Relaxed structures from a DFT study of these cases:
- an O vacancy with added 2 F near the interface of amorphous HfO2 on amorphous In3GaZn2O8
- an O vacancy near the interface of amorphous HfO2 on amorphous In3GaZn2O8

They can include metastable forms and reference structures, such as a clean host or a free molecule. Learned potentials proposed many of the starting structures, and made any amorphous part.

A periodic cell (F2Ga10Hf40In30O159Zn20), relaxed in r2SCAN:
261
Lattice="11 0 0 0 11 0 0 0 26.6804" pbc="T T T"
O 7.864 0.868 0.108
In 1.773 9.171 0.17
O 4.352 5.661 0.298
F 4.632 0.258 0.714
O 3.622 8.283 0.68
Ga 0.877 4.071 0.76
In 9.587 1.841 0.924
O 10.557 5.412 0.941
O 0.347 7.795 0.952
Zn 5.016 2.204 1.153
O 6.8 9.58 1.177
Zn 6.839 7.389 1.302
O 6.969 5.312 1.472
O 8.793 7.419 1.461
In 9.83 9.347 1.823
In 1.926 0.939 1.922
O 0.585 2.569 1.91
O 0.835 10.167 1.895
Zn 7.203 0.361 2.026
O 1.953 5.03 2.017
In 3.671 6.441 2.077
In 4.849 9.483 2.086
In 8.897 5.292 2.275
Ga 0.687 6.467 2.269
O 3.543 2.201 2.44
O 9.172 0.276 2.463
O 6.383 2.306 2.544
O 9.127 3.18 2.731
Zn 6.043 4.191 2.695
O 5.386 7.541 2.739
O 3.189 10.445 2.998
O 2.096 7.385 3.112
Zn 2.996 3.812 3.354
O 4.571 5.017 3.542
O 5.863 10.76 3.511
O 10.484 6.008 3.609
In 1.607 9.253 3.738
Zn 4.324 0.927 3.826
Zn 7.758 2.357 3.948
O 10.336 9.071 3.913
In 10.98 3.342 3.951
O 7.86 5.596 4.194
O 0.681 1.254 4.253
In 9.951 0.099 4.518
In 5.768 6.604 4.671
In 9.246 7.369 4.68
O 1.815 3.909 4.842
O 7.297 8.122 4.819
O 8.043 0.7 4.987
In 6.671 9.973 5.314
O 3.516 1.373 5.468
O 9.796 3.673 5.611
O 7.043 3.094 5.657
O 3.82 6.93 5.653
Ga 8.087 4.645 5.823
O 1.863 9.26 5.784
In 1.548 1.22 6.212
In 2.608 5.271 6.22
O 4.755 9.723 6.296
O 6.324 5.529 6.357
O 10.687 0.051 6.521
O 9.88 7.969 6.556
Ga 3.38 8.472 6.554
Ga 4.259 0.424 6.88
Zn 5.5 3.599 6.857
In 7.627 1.446 6.986
Zn 0.322 9.182 6.982
O 7.46 10.363 7.211
O 5.562 1.583 7.409
O 8.827 5.33 7.411
O 3.832 4.252 7.496
O 1.011 5.565 7.463
In 10.579 4.001 7.648
O 2.729 0.314 7.869
O 0.866 2.291 7.914
Ga 9.143 7.062 7.937
O 9.097 2.345 8.077
Zn 6.37 6.064 8.172
O 2.884 8.097 8.293
In 10.333 0.59 8.557
O 7.536 7.56 8.747
O 6.343 4.086 8.789
O 0.511 9.764 8.864
Zn 1.47 6.736 8.977
In 7.03 9.679 9.097
O 10.413 7.032 9.278
Zn 5.418 1.319 9.421
Zn 2.13 1.965 9.356
In 2.65 9.825 9.509
In 4.319 4.468 9.555
O 4.972 10.39 9.584
O 7.294 1.212 9.683
In 8.027 3.372 9.748
O 9.062 10.037 9.725
O 10.053 4.258 9.787
O 5.278 6.43 9.818
O 3.99 2.453 9.882
O 2.65 5.65 10.229
Ga 10.518 8.805 10.257
O 10.443 1.212 10.512
O 2.314 0.474 10.73
O 1.331 8.005 10.713
Ga 9.809 5.919 10.777
In 7.012 7.067 11.005
In 3.756 7.213 11.076
In 8.537 0.574 11.24
O 1.657 2.977 11.185
O 8.012 5.266 11.16
O 6.641 9.097 11.161
O 9.17 7.671 11.331
In 10.61 3.044 11.587
O 3.54 9.168 11.583
Ga 5.149 10.137 11.562
O 8.499 2.7 11.758
Zn 0.773 0.397 11.855
In 3.565 1.933 11.932
O 4.058 4.085 12.086
In 2.032 4.804 12.111
O 10.816 9.702 12.077
O 5.438 0.901 12.216
O 10.87 5.248 12.179
O 5.383 6.776 12.526
In 1.348 8.35 12.79
Zn 8.064 4.222 12.898
O 8.07 10.706 13.029
In 9.136 8.807 13.102
O 10.816 1.525 13.152
O 2.582 6.597 13.203
Ga 4.986 5.116 13.257
O 2.604 1.005 13.564
O 5.205 9.864 13.66
O 6.404 4.109 13.779
O 10.71 7.513 13.881
O 1.227 3.938 13.962
Zn 5.868 8.056 13.97
O 7.72 7.699 14.051
Hf 6.364 0.427 14.213
Zn 3.382 10.378 14.337
O 9.201 4.606 14.415
Hf 10.978 5.599 14.389
Zn 9.776 0.737 14.674
Hf 1.182 2.041 14.699
O 2.243 8.778 14.681
O 4.323 5.3 14.998
O 5.202 1.938 15.073
Hf 3.14 6.989 15.348
O 8.083 0.422 15.392
O 0.482 10.958 15.37
Zn 8.286 6.713 15.55
O 10.426 2.438 15.676
O 4.9 7.98 15.654
Hf 5.832 3.896 15.755
O 1.484 5.926 15.85
O 2.46 2.407 16.234
O 5.845 10.769 16.162
O 9.995 5.958 16.269
O 3.109 10.744 16.284
O 7.494 2.795 16.366
Hf 9.248 3.881 16.444
O 6.973 5.437 16.378
Hf 1.359 9.746 16.654
Hf 4.35 1.219 16.841
O 7.647 7.928 17.039
Hf 5.819 8.936 17.188
Hf 7.803 0.913 17.318
O 4.698 3.4 17.337
O 2.528 7.843 17.295
O 10.809 8.294 17.352
O 0.12 4.116 17.614
Hf 0.638 6.422 17.677
O 9.501 10.687 17.654
Hf 1.999 3.315 17.931
O 8.609 4.642 18.244
O 5.963 1.272 18.316
O 9.221 2.068 18.293
Hf 7.07 6.032 18.348
Hf 9.052 8.809 18.319
O 5.307 7.387 18.407
O 4.506 9.903 18.518
O 7.234 10.022 18.468
O 1.3 10.668 18.458
O 3.372 1.888 18.671
O 2.179 5.189 18.716
O 0.877 2.119 19.117
Hf 10.48 0.554 19.249
Hf 3.576 8.142 19.322
Hf 5.262 3 19.434
O 5.979 4.829 19.358
Hf 10.032 3.677 19.462
O 10.647 5.873 19.522
O 8.327 7.203 19.506
O 1.464 7.707 19.712
O 10.043 9.466 19.965
Hf 5.939 10.695 20.018
Hf 2.523 0.632 20.052
O 6.812 2.431 20.555
Hf 1.506 5.787 20.636
O 3.626 6.6 20.639
O 4.535 1.003 20.725
O 2.751 9.675 20.704
O 9.834 1.939 20.763
O 8.722 4.481 20.802
O 5.146 9.052 20.921
O 0.672 0.172 20.981
O 0.518 3.985 21.01
O 4.268 3.671 21.095
Hf 9.242 6.354 21.173
Hf 0.719 9.08 21.196
O 7.508 10.635 21.215
O 2.312 1.904 21.669
O 0.06 6.996 21.893
Hf 0.362 2.147 22.071
Hf 7.462 3.469 22.061
O 7.92 7.584 22.131
Hf 4.405 5.478 22.166
O 6.406 5.184 22.394
O 2.246 5.643 22.512
Hf 4.137 2.136 22.604
Hf 3.981 9.087 22.584
Hf 8.215 9.507 22.595
O 10.227 9.536 22.709
O 2.01 8.527 22.786
O 4.147 0.017 23.128
O 8.817 5.37 23.142
O 6.12 2.298 23.316
O 4.733 7.275 23.312
O 8.728 2.662 23.477
O 3.963 4.03 23.542
F 6.418 9.25 23.633
O 0.573 0.679 23.709
O 0.361 3.26 23.798
Hf 1.327 6.856 23.805
Hf 7.321 6.549 23.933
O 8.446 10.891 24.286
O 3.176 1.862 24.517
O 8.561 8.204 24.593
Hf 9.634 4.201 24.681
Hf 10.426 10.276 24.671
Hf 7.358 1.724 24.869
O 5.715 5.581 24.94
O 10.863 5.97 24.878
O 3.718 9.154 24.875
O 2.761 6.235 25.052
O 0.534 8.573 25.146
Hf 4.021 0.116 25.188
Hf 1.125 1.939 25.236
O 6.003 0.156 25.272
Hf 3.902 4.232 25.509
Hf 4.466 7.284 25.527
O 8.403 5.843 25.62
O 8.117 3.32 25.835
Hf 7.377 9.7 25.865
O 6.345 7.913 26.002
O 10.77 0.667 26.143
O 5.37 2.983 26.166
O 10.665 3.182 26.223
Hf 9.841 7.253 26.16
O 2.234 3.457 26.325
O 2.3 0.255 26.424
Zn 6.771 4.65 26.356
O 9.378 9.424 26.471

A periodic cell (F2Ga10Hf40In30O159Zn20), relaxed in r2SCAN:
261
Lattice="11 0 0 0 11 0 0 0 26.6804" pbc="T T T"
O 7.955 0.944 0.002
O 2.654 0.331 0.111
O 4.361 5.702 0.321
In 1.749 9.295 0.254
Ga 0.86 4.048 0.734
O 3.521 8.289 0.735
F 5.122 0.117 0.759
In 9.687 1.792 0.945
O 10.55 5.373 0.915
O 0.445 7.782 1.143
Zn 4.973 2.135 1.175
O 7.025 5.289 1.436
Zn 6.942 7.385 1.412
O 7.426 9.647 1.448
O 8.885 7.331 1.583
In 9.643 9.368 1.801
O 0.596 2.606 1.925
O 0.733 10.193 1.946
O 1.969 5.019 1.988
In 1.899 0.947 2.052
In 3.679 6.466 2.095
In 4.861 9.437 2.072
Zn 7.241 0.446 2.187
In 8.916 5.249 2.327
Ga 0.76 6.432 2.403
O 9.253 0.384 2.484
O 3.575 2.168 2.518
O 6.431 2.291 2.523
Zn 6.035 4.169 2.611
O 9.155 3.183 2.764
O 5.419 7.546 2.769
O 3.171 10.379 3.015
O 2.154 7.3 3.302
Zn 3.032 3.815 3.364
O 4.612 5.016 3.517
O 5.835 10.705 3.525
O 10.525 5.903 3.666
In 1.552 9.204 3.717
Zn 4.29 0.838 3.878
O 10.272 9.063 3.9
Zn 7.784 2.401 3.976
In 10.997 3.384 3.987
O 7.884 5.593 4.226
O 0.712 1.274 4.259
In 9.97 0.108 4.514
In 5.768 6.582 4.701
In 9.246 7.352 4.673
O 1.843 3.941 4.837
O 7.291 8.085 4.883
O 8.035 0.682 4.963
In 6.67 9.945 5.327
O 3.519 1.363 5.507
O 9.789 3.642 5.643
O 7.045 3.084 5.673
O 3.849 6.918 5.702
O 1.851 9.272 5.77
Ga 8.086 4.636 5.857
In 1.553 1.182 6.231
In 2.612 5.278 6.244
O 4.755 9.719 6.319
O 6.324 5.498 6.38
O 10.68 0.045 6.517
Ga 3.366 8.478 6.545
O 9.895 7.937 6.554
Ga 4.267 0.415 6.919
Zn 5.495 3.583 6.882
In 7.634 1.43 6.972
Zn 0.319 9.169 6.98
O 7.47 10.354 7.215
O 5.574 1.574 7.43
O 8.825 5.315 7.441
O 3.826 4.238 7.516
O 1.006 5.548 7.478
In 10.58 3.984 7.668
O 2.729 0.297 7.894
O 0.86 2.268 7.923
Ga 9.141 7.054 7.941
O 9.086 2.328 8.088
Zn 6.365 6.056 8.189
O 2.859 8.095 8.281
In 10.323 0.579 8.562
O 6.335 4.077 8.811
O 7.534 7.556 8.751
O 0.497 9.759 8.859
Zn 1.466 6.732 8.98
In 7.027 9.677 9.103
O 10.409 7.025 9.286
Zn 5.423 1.316 9.442
Zn 2.13 1.948 9.36
In 2.636 9.804 9.522
In 4.313 4.462 9.572
O 4.974 10.382 9.591
O 7.293 1.196 9.707
O 9.056 10.029 9.732
In 8.02 3.354 9.757
O 10.046 4.244 9.798
O 5.273 6.429 9.832
O 3.986 2.442 9.89
O 2.644 5.651 10.234
Ga 10.508 8.799 10.257
O 10.438 1.206 10.515
O 2.312 0.46 10.738
O 1.334 8.02 10.707
Ga 9.798 5.91 10.779
In 7.008 7.065 11.012
In 3.753 7.203 11.1
O 1.654 2.968 11.19
O 8.003 5.258 11.165
O 6.647 9.097 11.175
In 8.54 0.561 11.255
O 9.162 7.662 11.336
In 10.606 3.037 11.593
O 3.543 9.163 11.595
Ga 5.149 10.132 11.568
Zn 0.766 0.387 11.85
O 8.495 2.69 11.77
In 3.558 1.926 11.936
O 4.057 4.083 12.083
In 2.028 4.797 12.11
O 10.802 9.696 12.074
O 5.433 0.898 12.226
O 10.868 5.246 12.177
O 5.389 6.776 12.541
In 1.343 8.353 12.785
Zn 8.044 4.213 12.899
O 10.812 1.508 13.149
In 9.129 8.798 13.106
O 8.076 10.704 13.051
O 2.586 6.6 13.184
Ga 4.979 5.115 13.259
O 2.602 0.997 13.568
O 5.206 9.862 13.673
O 6.391 4.103 13.794
O 10.71 7.512 13.874
O 1.221 3.93 13.956
Zn 5.867 8.054 13.991
O 7.718 7.696 14.066
Hf 6.355 0.433 14.22
Zn 3.378 10.371 14.335
O 9.195 4.594 14.404
Hf 10.969 5.598 14.376
Zn 9.767 0.716 14.667
Hf 1.173 2.034 14.689
O 2.237 8.778 14.67
O 4.303 5.304 14.993
O 5.183 1.937 15.087
Hf 3.133 7.002 15.345
O 8.07 0.448 15.402
O 0.468 10.943 15.373
Zn 8.274 6.723 15.577
O 10.42 2.425 15.656
O 4.891 7.988 15.675
Hf 5.802 3.908 15.766
O 1.481 5.925 15.826
O 2.446 2.386 16.231
O 9.99 5.965 16.248
O 5.846 10.771 16.174
O 3.101 10.727 16.286
O 7.468 2.817 16.368
Hf 9.245 3.866 16.414
O 6.915 5.473 16.38
Hf 1.349 9.748 16.669
Hf 4.324 1.212 16.844
O 7.637 7.963 17.048
Hf 5.809 8.952 17.206
Hf 7.779 0.93 17.321
O 4.644 3.418 17.343
O 2.495 7.846 17.281
O 10.79 8.307 17.371
O 0.126 4.122 17.579
Hf 0.636 6.436 17.648
O 9.469 10.693 17.672
Hf 2.004 3.327 17.915
O 9.233 2.097 18.225
O 8.606 4.666 18.193
O 5.928 1.283 18.301
Hf 9.034 8.813 18.347
Hf 7.051 6.032 18.353
O 5.295 7.398 18.422
O 4.492 9.921 18.524
O 7.221 10.043 18.536
O 1.273 10.692 18.468
O 3.344 1.888 18.676
O 2.175 5.198 18.707
O 0.874 2.157 19.14
Hf 10.469 0.577 19.233
Hf 5.222 2.996 19.425
Hf 10.022 3.705 19.408
O 5.973 4.813 19.366
Hf 3.59 8.174 19.353
O 10.656 5.913 19.473
O 8.316 7.197 19.492
O 1.48 7.739 19.729
O 10.002 9.481 20.015
Hf 2.478 0.683 20.098
Hf 5.912 10.728 20.052
O 6.798 2.378 20.493
Hf 1.521 5.804 20.627
O 3.627 6.602 20.636
O 4.491 1.04 20.727
O 9.771 1.971 20.685
O 8.675 4.509 20.713
O 2.711 9.721 20.732
O 5.091 9.057 20.904
O 0.613 0.193 21.005
O 0.438 4.059 21.005
O 4.263 3.677 21.113
Hf 9.299 6.346 21.129
Hf 0.71 9.078 21.199
O 7.332 10.651 21.423
O 2.26 1.927 21.733
O 0.108 6.982 21.876
Hf 7.482 3.439 21.97
Hf 0.257 2.203 22.052
O 8.055 7.624 22.091
Hf 4.413 5.49 22.169
O 6.426 5.159 22.387
O 2.282 5.614 22.508
Hf 4.133 2.152 22.623
Hf 3.935 9.096 22.59
Hf 8.25 9.533 22.685
O 2.005 8.499 22.797
O 10.269 9.394 22.831
O 4.172 0.028 23.106
O 8.891 5.381 23.065
O 4.855 7.316 23.234
O 6.173 2.3 23.254
O 8.847 2.64 23.293
O 4.064 4.055 23.597
O 0.1 0.936 23.655
O 0.46 3.373 23.779
Hf 7.288 6.564 23.781
Hf 1.367 6.823 23.821
O 7.283 8.628 24.26
O 8.578 10.886 24.322
O 3.158 1.857 24.512
Hf 9.712 4.215 24.545
Hf 7.492 1.702 24.717
Hf 10.609 10.231 24.706
F 1.766 10.569 24.65
O 3.907 9.141 24.816
O 10.969 5.86 24.922
O 5.806 5.78 25.011
O 2.85 6.278 25.033
O 6.039 0.197 25.121
Hf 4.014 0.102 25.192
Hf 1.13 1.902 25.15
O 0.584 8.379 25.272
O 8.039 3.487 25.528
O 8.454 6.255 25.472
Hf 3.838 4.304 25.554
Hf 4.546 7.35 25.584
Hf 7.364 9.848 26.036
O 10.607 3.089 26.173
O 2.161 3.492 26.245
O 9.36 9.15 26.217
O 10.971 0.528 26.263
O 5.283 3.095 26.281
Zn 6.746 4.656 26.329
Hf 10.096 7.094 26.344
O 6.071 8.293 26.567

A periodic cell (F2Ga10Hf40In30O159Zn20, charge +2), relaxed in r2SCAN:
261
Lattice="11 0 0 0 11 0 0 0 26.6804" pbc="T T T"
O 7.91 0.975 0.05
O 4.357 5.75 0.308
In 1.751 9.169 0.262
F 2.248 1.499 0.371
F 4.384 0.206 0.552
Ga 0.821 4.137 0.715
O 3.613 8.366 0.685
O 10.442 5.475 0.912
In 9.632 1.862 0.975
O 0.336 7.809 1.148
Zn 4.69 2.182 1.166
O 6.779 9.836 1.268
O 7.032 5.373 1.405
Zn 6.891 7.459 1.555
In 9.819 9.378 1.807
O 1.942 5.108 1.949
O 0.844 10.256 1.877
Zn 7.156 0.567 2.008
O 0.482 2.791 2.022
In 3.678 6.539 2.064
In 4.816 9.582 2.108
O 8.704 7.575 2.267
O 9.157 0.299 2.442
In 1.732 1.099 2.388
In 8.858 5.275 2.374
Ga 0.721 6.468 2.425
O 6.287 2.312 2.48
Zn 5.961 4.204 2.465
O 3.486 2.263 2.66
O 9.009 3.183 2.798
O 5.339 7.652 2.826
O 3.15 10.498 3.095
O 2.13 7.388 3.229
Zn 2.976 3.962 3.398
O 4.604 5.077 3.467
O 5.815 10.829 3.575
O 10.519 5.847 3.675
In 1.591 9.262 3.79
Zn 4.312 0.974 3.942
Zn 7.606 2.404 3.971
In 10.912 3.543 4.02
O 10.393 9.169 3.95
O 0.63 1.338 4.286
O 7.83 5.621 4.272
In 9.888 0.161 4.521
In 9.124 7.472 4.512
In 5.707 6.603 4.713
O 1.791 4.02 4.872
O 7.981 0.741 4.991
O 7.182 8.104 5.025
In 6.604 9.996 5.353
O 3.456 1.411 5.562
O 6.999 3.111 5.714
O 9.74 3.672 5.699
O 3.788 6.946 5.716
O 1.843 9.321 5.843
Ga 8.056 4.667 5.874
In 1.499 1.2 6.266
In 2.581 5.311 6.293
O 6.228 5.481 6.405
O 4.713 9.762 6.373
O 10.631 0.084 6.523
O 9.845 7.92 6.456
Ga 3.348 8.499 6.598
Zn 5.462 3.607 6.888
Zn 0.226 9.18 6.939
Ga 4.217 0.454 6.958
In 7.615 1.463 7.011
O 7.438 10.398 7.233
O 5.536 1.621 7.448
O 3.799 4.236 7.541
O 8.738 5.324 7.491
O 0.987 5.565 7.544
In 10.54 4.01 7.701
O 2.687 0.342 7.944
O 0.826 2.299 7.947
Ga 9.107 7.085 7.879
O 9.071 2.349 8.13
Zn 6.373 6.069 8.205
O 2.863 8.087 8.334
In 10.312 0.598 8.583
O 7.516 7.587 8.741
O 6.306 4.087 8.823
O 0.462 9.76 8.836
Zn 1.424 6.762 9.027
In 6.998 9.691 9.104
O 10.361 7.057 9.251
Zn 2.114 1.956 9.365
Zn 5.407 1.333 9.465
In 2.598 9.812 9.524
In 4.305 4.473 9.602
O 4.945 10.402 9.597
O 7.272 1.228 9.706
O 9.03 10.065 9.743
In 7.997 3.399 9.771
O 10.038 4.272 9.811
O 5.279 6.432 9.843
O 3.964 2.452 9.899
O 2.632 5.671 10.248
Ga 10.473 8.825 10.244
O 10.446 1.214 10.55
O 2.287 0.469 10.739
O 1.268 8.009 10.695
Ga 9.795 5.943 10.773
In 7.008 7.091 11.021
In 3.77 7.21 11.101
O 1.642 2.967 11.21
O 8.005 5.287 11.174
O 6.62 9.116 11.172
In 8.519 0.592 11.255
O 9.163 7.696 11.333
In 10.591 3.072 11.594
O 3.494 9.165 11.586
Ga 5.113 10.138 11.568
O 8.486 2.714 11.768
Zn 0.782 0.429 11.896
In 3.561 1.945 11.943
O 4.055 4.097 12.079
In 2.023 4.806 12.12
O 10.831 9.723 12.086
O 5.42 0.907 12.219
O 10.866 5.27 12.174
O 5.392 6.783 12.543
In 1.344 8.35 12.781
Zn 8.045 4.238 12.904
In 9.148 8.816 13.115
O 8.091 10.722 13.054
O 10.768 1.523 13.161
O 2.592 6.606 13.18
Ga 4.986 5.121 13.26
O 2.543 0.967 13.518
O 5.189 9.865 13.641
O 6.39 4.096 13.785
O 10.709 7.519 13.878
O 1.202 3.916 13.953
O 7.725 7.706 14.049
Zn 5.874 8.068 13.982
Hf 6.351 0.426 14.218
Zn 3.369 10.361 14.321
O 9.205 4.589 14.403
Hf 10.974 5.602 14.381
Zn 9.738 0.699 14.647
Hf 1.175 2.016 14.698
O 2.23 8.774 14.672
O 4.317 5.301 14.996
O 5.187 1.929 15.07
Hf 3.148 7.001 15.34
O 8.066 0.402 15.414
O 0.462 10.96 15.358
O 10.38 2.408 15.63
Zn 8.288 6.734 15.559
O 4.906 7.987 15.661
Hf 5.813 3.895 15.759
O 1.488 5.932 15.815
O 5.826 10.742 16.134
O 2.452 2.381 16.203
O 9.991 5.96 16.255
O 3.089 10.732 16.256
O 7.477 2.795 16.363
Hf 9.228 3.882 16.423
O 6.979 5.432 16.369
Hf 1.344 9.74 16.648
Hf 4.341 1.182 16.831
O 7.661 7.945 17.043
Hf 5.835 8.944 17.191
Hf 7.816 0.92 17.326
O 4.645 3.404 17.329
O 2.523 7.843 17.273
O 10.812 8.295 17.356
O 0.154 4.092 17.542
Hf 0.661 6.43 17.645
O 9.513 10.679 17.669
Hf 2.043 3.313 17.901
O 9.265 2.085 18.221
O 8.636 4.648 18.215
O 5.957 1.261 18.268
Hf 7.068 6.036 18.337
Hf 9.062 8.801 18.343
O 5.319 7.375 18.392
O 4.514 9.915 18.491
O 7.256 10.036 18.507
O 1.31 10.664 18.451
O 3.371 1.854 18.646
O 2.203 5.187 18.679
O 0.902 2.135 19.104
Hf 10.513 0.551 19.233
O 6.014 4.784 19.338
Hf 3.591 8.159 19.292
Hf 5.254 2.962 19.395
Hf 10.09 3.667 19.41
O 10.689 5.86 19.462
O 8.355 7.167 19.479
O 1.484 7.707 19.694
O 10.033 9.46 20.015
Hf 5.976 10.723 20.046
Hf 2.535 0.637 20.07
O 6.839 2.333 20.459
Hf 1.56 5.776 20.604
O 3.65 6.613 20.608
O 4.54 1.024 20.696
O 9.835 1.935 20.698
O 8.735 4.45 20.715
O 2.762 9.666 20.692
O 5.172 9.053 20.86
O 0.676 0.159 20.985
O 0.511 4.009 20.994
O 4.285 3.648 21.061
Hf 9.334 6.304 21.115
Hf 0.752 9.057 21.191
O 7.41 10.649 21.405
O 2.315 1.91 21.681
O 0.146 6.956 21.859
Hf 7.537 3.364 21.954
Hf 0.338 2.154 22.063
Hf 4.465 5.454 22.101
O 8.127 7.606 22.073
O 6.471 5.087 22.327
O 2.33 5.589 22.473
Hf 4.025 9.019 22.532
Hf 4.159 2.15 22.597
Hf 8.336 9.526 22.662
O 2.063 8.5 22.798
O 10.345 9.415 22.833
O 8.892 5.335 23.048
O 4.169 10.996 23.041
O 5.012 7.247 23.123
O 6.201 2.242 23.238
O 8.877 2.55 23.304
O 4.098 4.037 23.54
O 0.47 0.796 23.665
Hf 7.262 6.537 23.707
O 0.414 3.289 23.777
Hf 1.402 6.803 23.766
O 7.288 8.622 24.175
O 8.64 10.844 24.349
O 3.186 1.863 24.515
Hf 9.704 4.163 24.519
Hf 7.5 1.647 24.721
O 4.105 9.075 24.686
Hf 10.755 10.259 24.724
O 0.003 5.805 24.863
O 5.798 5.696 24.957
O 2.922 6.35 24.956
Hf 3.97 0.044 25.059
O 6.045 0.157 25.161
O 0.523 8.305 25.199
Hf 1.161 1.94 25.267
O 8.463 6.259 25.426
O 1.943 10.577 25.41
O 8.011 3.46 25.497
Hf 3.848 4.356 25.493
Hf 4.637 7.332 25.573
Hf 7.359 9.763 25.946
O 2.057 3.793 26.071
O 10.757 0.64 26.226
O 10.585 3.173 26.227
Hf 10.124 7.04 26.204
Zn 6.752 4.651 26.318
O 5.222 3.163 26.36
O 9.31 9.078 26.377
O 6.327 8.021 26.456
